Relaxed point defects in Pt3Ge2 (Pnma)

Each is one defect in a periodic cell, named by the atoms that it adds and removes. Nearby atoms may have rearranged, and its site needn't be the most stable one. Unless it was free, the lattice is the bulk crystal's, which may come from another functional.

One interstitial H atom (Ge32HPt48), relaxed in LDA with the lattice free:
81
Lattice="-0.0018 7.5066 6.8579 -12.1333 0 -6.8547 24.2667 -15.0131 13.7093" pbc="T T T"
Ge -9.062 -0.239 -4.3
Pt -9.491 1.854 -2.834
Ge -6.161 -1.9 -2.566
Pt -7.151 0.422 -2.568
Pt -2.631 -1.895 -1.075
Pt -4.969 -0.458 -0.868
Ge -9.147 3.518 -0.874
Ge -5.965 1.854 -0.847
Pt -8.722 5.611 0.595
Pt 1.076 -3.329 0.84
Pt -7.165 3.301 0.834
Ge 0.159 -5.652 0.92
Pt 1.063 -0.463 0.865
Ge -2.995 -0.227 0.856
Pt -3.456 1.854 2.356
Ge 3.076 -7.75 2.549
Ge 3.076 -3.555 2.549
Pt -5.004 4.175 2.543
Ge -0.121 -1.902 2.576
Pt -1.114 0.41 2.574
Pt -1.114 3.298 2.574
Pt 2.636 -5.652 4.023
Pt 1.088 -3.351 4.246
Ge 0.127 1.854 4.229
Ge 5.973 -9.405 4.289
Pt 4.975 -7.087 4.271
Pt 4.975 -4.217 4.271
Pt 1.099 -0.465 4.26
Ge -3.112 3.54 4.275
Pt 3.433 -1.904 4.491
Pt 9.503 -9.409 5.779
Pt -1.049 0.391 5.948
Pt -1.049 3.317 5.948
Pt 7.146 -7.971 5.988
Ge 6.105 -5.652 6.007
Ge 2.963 -3.99 5.981
Pt 7.146 -3.333 5.988
Ge 2.986 0.19 5.98
Ge -0.072 5.634 5.961
Pt 8.619 -5.652 6.225
H 10.314 -5.652 6.653
Pt 3.411 -1.902 7.45
Ge 12.193 -13.159 7.724
Pt 13.196 -10.842 7.719
Pt 13.209 -7.976 7.695
Ge 9.098 -7.785 7.722
Pt 4.945 -4.209 7.703
Ge 9.098 -3.519 7.722
Ge 5.948 -1.902 7.675
Pt 4.969 0.408 7.689
Pt 2.65 1.854 7.933
Pt 8.666 -5.652 9.187
Ge 15.204 -11.066 9.409
Ge 12.013 -9.402 9.431
Pt 11.015 -7.096 9.395
Pt 11.015 -4.209 9.395
Pt 7.12 -3.33 9.416
Pt 7.129 -0.467 9.398
Ge 6.134 1.854 9.391
Pt 9.474 -1.899 9.68
Pt 17.116 -11.726 11.142
Pt 13.232 -10.839 11.115
Pt 13.221 -7.954 11.101
Ge 12.218 -5.652 11.097
Ge 9.046 -3.996 11.127
Ge 9.021 0.168 11.13
Pt 15.566 -9.401 11.346
Pt 19.297 -10.846 12.842
Ge 15.096 -7.315 12.835
Pt 11.045 -7.081 12.83
Pt 11.045 -4.223 12.83
Ge 12.062 -1.925 12.816
Pt 20.835 -13.159 13.087
Ge 18.081 -9.403 14.53
Ge 21.271 -11.078 14.565
Pt 17.079 -7.096 14.558
Pt 14.739 -5.652 14.773
Pt 19.253 -7.975 16.271
Ge 18.262 -5.652 16.255
Pt 21.608 -9.405 16.534
Ge 21.18 -7.308 17.982
